Relaxed crystal structures

K4Ta3NbO12 (R-3m), relaxed in HSE06:
{"group": "R-3m", "cell": {"a": 5.636, "c": 27.607}, "sites": [["K", "6c", 0, 0, 0.1252], ["K", "6c", 0, 0, 0.3752], ["Ta", "3a", 0, 0, 0], ["Ta", "6c", 0, 0, 0.25], ["Nb", "3b", 0, 0, 0.5], ["O", "18h", 0.1668, 0.8332, 0.2083], ["O", "18h", 0.1666, 0.8334, 0.9583]]}

KSr2Ta3O10 (P4/mmm), relaxed in HSE06:
{"group": "P4/mmm", "cell": {"a": 3.917, "c": 15.288}, "sites": [["K", "1d", 0.5, 0.5, 0.5], ["Sr", "2h", 0.5, 0.5, 0.1468], ["Ta", "1a", 0, 0, 0], ["Ta", "2g", 0, 0, 0.2862], ["O", "2f", 0, 0.5, 0], ["O", "2g", 0, 0, 0.1278], ["O", "4i", 0, 0.5, 0.2591], ["O", "2g", 0, 0, 0.4017]]}

Sr2YTaO6 (P21/c), relaxed in HSE06:
{"group": "P2_1/n", "cell": {"a": 5.798, "b": 5.875, "c": 8.236, "beta": 90.2}, "sites": [["Sr", "4e", 0.9917, 0.0362, 0.2494], ["Y", "2c", 0, 0.5, 0], ["Ta", "2b", 0.5, 0, 0], ["O", "4e", 0.0806, 0.4758, 0.2656], ["O", "4e", 0.6945, 0.2738, 0.0449], ["O", "4e", 0.2269, 0.1973, 0.9592]]}

Ba2Sr2Ta2O9 (P-3m1), relaxed in HSE06:
{"group": "P-3m1", "cell": {"a": 5.879, "c": 7.693}, "sites": [["Sr", "1a", 0, 0, 0], ["Sr", "1b", 0, 0, 0.5], ["Ba", "2d", "1/3", "2/3", 0.7946], ["Ta", "2d", "1/3", "2/3", 0.336], ["O", "3f", 0.5, 0, 0.5], ["O", "6i", 0.1745, 0.8255, 0.2083]]}

Ba2Sr2Ta2O9 (P321), relaxed in HSE06:
{"group": "P321", "cell": {"a": 5.892, "c": 7.591}, "sites": [["Sr", "1a", 0, 0, 0], ["Sr", "1b", 0, 0, 0.5], ["Ba", "2d", "1/3", "2/3", 0.8036], ["Ta", "2d", "1/3", "2/3", 0.3369], ["O", "3f", 0.5467, 0, 0.5], ["O", "6g", 0.2231, 0.8692, 0.206]]}

KSrTaO4 (Cmcm), relaxed in HSE06:
{"group": "Cmcm", "cell": {"a": 3.995, "b": 17.036, "c": 5.986}, "sites": [["K", "4c", 0, 0.4158, 0.25], ["Sr", "4c", 0, 0.7301, 0.25], ["Ta", "4c", 0, 0.0799, 0.25], ["O", "4a", 0, 0, 0], ["O", "4c", 0, 0.5791, 0.25], ["O", "8f", 0, 0.1672, 0.033]]}

KSrTaO4 (Cmcm), relaxed in HSE06:
{"group": "Cmcm", "cell": {"a": 3.928, "b": 18.506, "c": 5.792}, "sites": [["Sr", "4c", 0, 0.4244, 0.25], ["K", "4c", 0, 0.732, 0.25], ["Ta", "4c", 0, 0.082, 0.25], ["O", "4a", 0, 0, 0], ["O", "4c", 0, 0.5684, 0.25], ["O", "8f", 0, 0.1497, 0.0071]]}

CsSrTaO4 (Cmcm), relaxed in HSE06:
{"group": "Cmcm", "cell": {"a": 3.948, "b": 19.984, "c": 5.843}, "sites": [["Sr", "4c", 0, 0.4293, 0.25], ["Cs", "4c", 0, 0.7277, 0.25], ["Ta", "4c", 0, 0.0752, 0.25], ["O", "4a", 0, 0, 0], ["O", "4c", 0, 0.5629, 0.25], ["O", "8f", 0, 0.1381, 0.0083]]}

CsSrTaO4 (Cmcm), relaxed in HSE06:
{"group": "Cmcm", "cell": {"a": 4.071, "b": 16.84, "c": 6.252}, "sites": [["Cs", "4c", 0, 0.4045, 0.25], ["Sr", "4c", 0, 0.7315, 0.25], ["Ta", "4c", 0, 0.0804, 0.25], ["O", "4a", 0, 0, 0], ["O", "4c", 0, 0.58, 0.25], ["O", "8f", 0, 0.1694, 0.047]]}

Ba4Sr2Ta2O11 (Cm), relaxed in HSE06:
{"group": "Cm", "cell": {"a": 8.746, "b": 8.631, "c": 8.669, "beta": 90.19}, "sites": [["Ba", "4b", 0.25, 0.2571, 0.25], ["Ba", "4b", 0.2478, 0.2382, 0.8083], ["Ta", "2a", -0.0008, 0, 0.0249], ["Ta", "2a", 0.5118, 0, 0.516], ["Sr", "2a", 0.5026, 0, 0.0239], ["Sr", "2a", 1.0459, 0, 0.5193], ["O", "2a", 0.2272, 0, 0.05], ["O", "2a", 0.7769, 0, 0.9822], ["O", "2a", 0.9607, 0, 0.2544], ["O", "2a", 0.0344, 0, 0.793], ["O", "4b", 0.0059, 0.2279, 0.0265], ["O", "4b", 0.6084, 0.2004, 0.5358], ["O", "2a", 0.4585, 0, 0.7371], ["O", "2a", 0.5776, 0, 0.298], ["O", "2a", 0.3061, 0, 0.4522]]}

Ba4Sr2Ta2O11 (Amm2), relaxed in HSE06:
{"group": "Amm2", "cell": {"a": 8.686, "b": 8.631, "c": 8.792}, "sites": [["Ba", "8f", 0.2198, 0.2622, 0.249], ["Ta", "2a", 0, 0, 0.0036], ["Ta", "2b", 0.5, 0, 0.5327], ["Sr", "2a", 0, 0, 0.5001], ["Sr", "2b", 0.5, 0, 0.055], ["O", "2a", 0, 0, 0.2295], ["O", "2a", 0, 0, 0.7774], ["O", "4c", 0.2328, 0, 0.99], ["O", "4d", 0, 0.2281, 0.01], ["O", "4e", 0.5, 0.2055, 0.6234], ["O", "4c", 0.2755, 0, 0.5623], ["O", "2b", 0.5, 0, 0.3221]]}

Ba4Sr2Ta2O11 (Cm), relaxed in r2SCAN:
{"group": "Cm", "cell": {"a": 8.723, "b": 8.636, "c": 8.7, "beta": 90.25}, "sites": [["Ba", "4b", 0, 0.2392, 0], ["Ba", "4b", 0.0019, 0.255, 0.4431], ["Sr", "2a", 0.2548, 0, 0.2169], ["Sr", "2a", 0.7935, 0, 0.713], ["Ta", "2a", 0.2631, 0, 0.7092], ["Ta", "2a", 0.7508, 0, 0.2182], ["O", "2a", 0.0557, 0, 0.6488], ["O", "2a", 0.2153, 0, 0.9314], ["O", "2a", 0.3274, 0, 0.4911], ["O", "2a", 0.5281, 0, 0.1764], ["O", "2a", 0.7139, 0, 0.4473], ["O", "2a", 0.7838, 0, 0.9861], ["O", "2a", 0.9798, 0, 0.242], ["O", "4b", 0.258, 0.2719, 0.2199], ["O", "4b", 0.3585, 0.2021, 0.7276]]}

Ba2SrTaO6 (P1), relaxed in PBEsol:
{"group": "P1", "cell": {"a": 6.162, "b": 5.995, "c": 8.74, "alpha": 89.66, "beta": 88.77, "gamma": 89.82}, "sites": [["Ba", "1a", 0, 0.5, 0.222], ["Ba", "1a", 0.5145, -0.0064, 0.216], ["Ba", "1a", 0.0234, 0.5002, 0.7712], ["Ba", "1a", 0.4838, -0.0242, 0.7666], ["Ta", "1a", 0.0019, -0.0084, -0.0072], ["Ta", "1a", 0.4938, 0.468, 0.4843], ["Sr", "1a", 0.51, 0.486, -0.0095], ["Sr", "1a", 1.0325, -0.0116, 0.4898], ["O", "1a", 0.192, 0.257, -0.0006], ["O", "1a", 0.8239, 0.7147, 0.9888], ["O", "1a", 0.2693, 0.7999, 0.0143], ["O", "1a", 0.7373, 0.1686, 0.9589], ["O", "1a", 0.9519, 1.0044, 0.2205], ["O", "1a", 0.051, -0.03, 0.7632], ["O", "1a", 0.8028, 0.627, 0.5014], ["O", "1a", 0.8375, 0.3826, 0.5125], ["O", "1a", 0.2769, 0.6796, 0.4441], ["O", "1a", 0.3806, 0.1745, 0.4913], ["O", "1a", 0.4747, 0.5132, 0.7069], ["O", "1a", 0.5706, 0.445, 0.266]]}

Ba3Sr3Ta2O11 (P1), relaxed in HSE06:
{"group": "P1", "cell": {"a": 6.117, "b": 6.073, "c": 8.659, "alpha": 89.94, "beta": 90.52, "gamma": 88.66}, "sites": [["Sr", "1a", 0.98, 0.5, 0.262], ["Ba", "1a", 0.505, 0.9947, 0.269], ["Ba", "1a", 0.0306, 0.4775, 0.8135], ["Ba", "1a", 0.5374, 0.0054, 0.8178], ["Ta", "1a", 0.0186, -0.0103, 0.0443], ["Ta", "1a", 0.5197, 0.5075, 0.5266], ["Sr", "1a", 0.5124, 0.4974, 0.0395], ["Sr", "1a", 0.0584, 0.0368, 0.5345], ["O", "1a", 0.1956, 0.263, 0.0681], ["O", "1a", 0.8355, 0.7271, 1.0113], ["O", "1a", 1.0196, 0.9203, 0.2712], ["O", "1a", 0.0056, 0.032, 0.8102], ["O", "1a", 0.7579, 0.1871, 0.0651], ["O", "1a", 0.2954, 0.8226, 0.0223], ["O", "1a", 0.4329, 0.8112, 0.5553], ["O", "1a", 0.8114, 0.3794, 0.5379], ["O", "1a", 0.4819, 0.4475, 0.7505], ["O", "1a", 0.5878, 0.5786, 0.3109], ["O", "1a", 0.2937, 0.3232, 0.464]]}

Sr2ScTaO6 (P21/c), relaxed in HSE06:
{"group": "P2_1/n", "cell": {"a": 5.695, "b": 5.699, "c": 8.042, "beta": 90.05}, "sites": [["Sr", "4e", 0.996, 0.0204, 0.2499], ["Sc", "2c", 0, 0.5, 0], ["Ta", "2b", 0.5, 0, 0], ["O", "4e", 0.06, 0.4898, 0.2571], ["O", "4e", 0.7162, 0.2699, 0.0319], ["O", "4e", 0.2311, 0.2171, 0.9689]]}

Ba4Sr2Ta2O11 (I4/m), relaxed in HSE06:
{"group": "I4/m", "cell": {"a": 6.139, "c": 16.783}, "sites": [["Ba", "4c", 0, 0.5, 0], ["Ba", "4d", 0, 0.5, 0.25], ["Ta", "4e", 0, 0, 0.1193], ["Sr", "4e", 0, 0, 0.3709], ["O", "2a", 0, 0, 0], ["O", "4e", 0, 0, 0.2356], ["O", "16i", 0.2573, 0.1993, 0.1152]]}

Ba4Sr2Ta2O11 (P1), relaxed in HSE06:
{"group": "P1", "cell": {"a": 6.125, "b": 6.121, "c": 10.636, "alpha": 109.06, "beta": 108.89, "gamma": 58.95}, "sites": [["Ba", "1a", 0.125, 0.125, 0.375], ["Ba", "1a", 0.3555, 0.3647, 0.121], ["Ba", "1a", 0.859, 0.8569, 0.6796], ["Ba", "1a", 0.6167, 0.6225, 0.9329], ["Ta", "1a", -0.0107, -0.0097, 0.0272], ["Ta", "1a", 0.537, 0.4475, 0.5275], ["Sr", "1a", 0.7762, 0.7453, 0.2967], ["Sr", "1a", 0.2382, 0.2038, 0.7577], ["O", "1a", 0.3419, 0.8461, 0.1478], ["O", "1a", 0.6424, 0.1367, 0.9089], ["O", "1a", 0.8437, 0.9216, 0.1464], ["O", "1a", 0.1331, 0.0618, 0.9091], ["O", "1a", 0.9066, 0.3404, 0.1417], ["O", "1a", 0.0691, 0.6349, 0.9088], ["O", "1a", 0.5005, 0.7222, 0.6786], ["O", "1a", 0.857, 0.126, 0.5276], ["O", "1a", 0.4075, 0.2899, 0.605], ["O", "1a", 0.6987, 0.5717, 0.4492], ["O", "1a", 0.2616, 0.4904, 0.377]]}
